Relaxed structures from a DFT study of H2O adsorbed on bare Ge(100), with buckled dimers (p(2×2))

They can include metastable forms and reference structures, such as a clean host or a free molecule. Learned potentials proposed many of the starting structures, and made any amorphous part.

A slab (Ge56H18O), relaxed in r2SCAN+rVV10 with the first 32 atoms held:
75
Lattice="11.3135 0 0 0 11.3135 0 0 0 27" pbc="T T F"
H 3.683 0.842 5.007
H 9.322 0.855 5
H 4.815 1.974 5.007
H 10.459 1.992 5
H 0.855 3.665 5
H 6.498 3.683 5.007
H 1.992 4.802 5
H 7.63 4.815 5.007
H 3.665 6.511 5
H 9.34 6.498 5.007
H 4.802 7.649 5
H 10.472 7.63 5.007
H 0.842 9.34 5.007
H 6.511 9.322 5
H 1.974 10.472 5.007
H 7.649 10.459 5
Ge 2.828 0 5.938
Ge 8.485 0 5.938
Ge 0 2.828 5.938
Ge 5.657 2.828 5.938
Ge 2.828 5.657 5.938
Ge 8.485 5.657 5.938
Ge 0 8.485 5.938
Ge 5.657 8.485 5.938
Ge 1.414 1.414 7.353
Ge 7.071 1.414 7.353
Ge 4.243 4.243 7.353
Ge 9.899 4.243 7.353
Ge 1.414 7.071 7.353
Ge 7.071 7.071 7.353
Ge 4.243 9.899 7.353
Ge 9.899 9.899 7.353
Ge 11.306 0.009 8.762
Ge 8.532 2.786 8.76
Ge 2.783 2.873 8.758
Ge 0.004 5.651 8.759
Ge 5.649 5.666 8.761
Ge 2.873 8.445 8.761
Ge 8.441 8.528 8.762
Ge 5.666 11.295 8.755
Ge 4.216 1.42 10.064
Ge 7.096 4.222 10.079
Ge 9.869 7.085 10.087
Ge 1.434 9.877 10.087
Ge 9.923 1.395 10.265
Ge 1.389 4.268 10.258
Ge 4.267 7.056 10.263
Ge 7.049 9.918 10.265
Ge 5.649 2.81 11.426
Ge 2.819 0.01 11.475
Ge 8.463 5.676 11.479
Ge 11.309 8.482 11.467
Ge 8.482 0.005 11.718
Ge 11.306 2.845 11.724
Ge 2.824 5.663 11.708
Ge 5.657 8.49 11.733
Ge 7.098 1.58 13.042
Ge 4.241 4.08 12.973
Ge 1.564 1.471 13.074
Ge 9.736 4.227 13.059
Ge 7.225 7.109 13.076
Ge 1.446 7.226 13.061
Ge 9.877 9.758 13.055
Ge 4.085 9.878 13.064
Ge 4.965 0.705 13.835
Ge 10.614 6.365 13.837
Ge 6.3 5.002 13.948
Ge 0.701 10.634 13.852
Ge 3.302 2.424 14.633
Ge 8.037 3.273 14.656
Ge 8.936 8.059 14.671
Ge 2.386 8.933 14.671
H 4.694 4.711 15.998
O 5.487 5.275 15.984
H 6.122 4.846 16.575

A slab (Ge56H18O), relaxed in r2SCAN+rVV10 with the first 32 atoms held:
75
Lattice="11.3135 0 0 0 11.3135 0 0 0 27" pbc="T T F"
H 3.683 0.842 5.007
H 9.322 0.855 5
H 4.815 1.974 5.007
H 10.459 1.992 5
H 0.855 3.665 5
H 6.498 3.683 5.007
H 1.992 4.802 5
H 7.63 4.815 5.007
H 3.665 6.511 5
H 9.34 6.498 5.007
H 4.802 7.649 5
H 10.472 7.63 5.007
H 0.842 9.34 5.007
H 6.511 9.322 5
H 1.974 10.472 5.007
H 7.649 10.459 5
Ge 2.828 0 5.938
Ge 8.485 0 5.938
Ge 0 2.828 5.938
Ge 5.657 2.828 5.938
Ge 2.828 5.657 5.938
Ge 8.485 5.657 5.938
Ge 0 8.485 5.938
Ge 5.657 8.485 5.938
Ge 1.414 1.414 7.353
Ge 7.071 1.414 7.353
Ge 4.243 4.243 7.353
Ge 9.899 4.243 7.353
Ge 1.414 7.071 7.353
Ge 7.071 7.071 7.353
Ge 4.243 9.899 7.353
Ge 9.899 9.899 7.353
Ge 11.304 0.011 8.761
Ge 8.532 2.786 8.76
Ge 2.783 2.872 8.76
Ge 0.006 5.649 8.76
Ge 5.649 5.666 8.76
Ge 2.873 8.444 8.759
Ge 8.442 8.528 8.763
Ge 5.667 11.297 8.756
Ge 4.221 1.425 10.067
Ge 7.098 4.223 10.078
Ge 9.873 7.086 10.086
Ge 1.434 9.879 10.082
Ge 9.922 1.395 10.267
Ge 1.385 4.263 10.262
Ge 4.264 7.055 10.26
Ge 7.054 9.923 10.266
Ge 5.653 2.816 11.433
Ge 2.82 0.01 11.47
Ge 8.47 5.672 11.477
Ge 11.312 8.486 11.464
Ge 8.482 0.011 11.727
Ge 11.299 2.842 11.734
Ge 2.824 5.659 11.706
Ge 5.657 8.491 11.723
Ge 4.242 4.083 12.978
Ge 1.567 1.463 13.074
Ge 7.1 1.591 13.056
Ge 9.718 4.217 13.076
Ge 7.225 7.106 13.057
Ge 1.437 7.218 13.052
Ge 9.877 9.754 13.058
Ge 4.09 9.88 13.055
Ge 4.964 0.71 13.831
Ge 10.603 6.357 13.837
Ge 0.703 10.627 13.864
Ge 6.292 5.018 13.966
Ge 3.299 2.423 14.635
Ge 8.024 3.276 14.708
Ge 8.928 8.054 14.667
Ge 2.396 8.917 14.655
H 4.901 6.425 15.79
O 5.394 5.6 15.909
H 4.726 4.922 16.1

A slab (Ge56H18O), relaxed in r2SCAN+rVV10 with the first 32 atoms held:
75
Lattice="11.3135 0 0 0 11.3135 0 0 0 27" pbc="T T F"
H 3.683 0.842 5.007
H 9.322 0.855 5
H 4.815 1.974 5.007
H 10.459 1.992 5
H 0.855 3.665 5
H 6.498 3.683 5.007
H 1.992 4.802 5
H 7.63 4.815 5.007
H 3.665 6.511 5
H 9.34 6.498 5.007
H 4.802 7.649 5
H 10.472 7.63 5.007
H 0.842 9.34 5.007
H 6.511 9.322 5
H 1.974 10.472 5.007
H 7.649 10.459 5
Ge 2.828 0 5.938
Ge 8.485 0 5.938
Ge 0 2.828 5.938
Ge 5.657 2.828 5.938
Ge 2.828 5.657 5.938
Ge 8.485 5.657 5.938
Ge 0 8.485 5.938
Ge 5.657 8.485 5.938
Ge 1.414 1.414 7.353
Ge 7.071 1.414 7.353
Ge 4.243 4.243 7.353
Ge 9.899 4.243 7.353
Ge 1.414 7.071 7.353
Ge 7.071 7.071 7.353
Ge 4.243 9.899 7.353
Ge 9.899 9.899 7.353
Ge 11.303 0.009 8.761
Ge 8.528 2.781 8.76
Ge 2.785 2.872 8.762
Ge 0.016 5.647 8.756
Ge 5.648 5.665 8.76
Ge 2.869 8.441 8.759
Ge 8.441 8.531 8.761
Ge 5.664 11.307 8.76
Ge 4.227 1.441 10.085
Ge 7.091 4.216 10.079
Ge 9.888 7.093 10.069
Ge 1.435 9.879 10.082
Ge 9.918 1.392 10.267
Ge 1.39 4.26 10.266
Ge 4.259 7.049 10.26
Ge 7.051 9.928 10.262
Ge 8.497 5.661 11.434
Ge 2.827 0.003 11.464
Ge 5.641 2.843 11.475
Ge 11.304 8.495 11.47
Ge 8.472 0.015 11.734
Ge 11.302 2.832 11.727
Ge 2.822 5.657 11.722
Ge 5.654 8.49 11.707
Ge 7.23 7.074 12.981
Ge 1.559 1.437 13.058
Ge 7.096 1.595 13.074
Ge 4.207 4.089 13.055
Ge 9.722 4.215 13.056
Ge 1.433 7.225 13.055
Ge 9.851 9.747 13.073
Ge 4.096 9.877 13.053
Ge 4.956 0.711 13.836
Ge 10.603 6.35 13.831
Ge 0.686 10.611 13.865
Ge 6.296 5.022 13.964
Ge 8.891 8.017 14.636
Ge 3.26 2.387 14.666
Ge 8.037 3.29 14.707
Ge 2.396 8.919 14.655
H 4.88 6.395 15.796
O 5.709 5.908 15.912
H 6.381 6.581 16.103
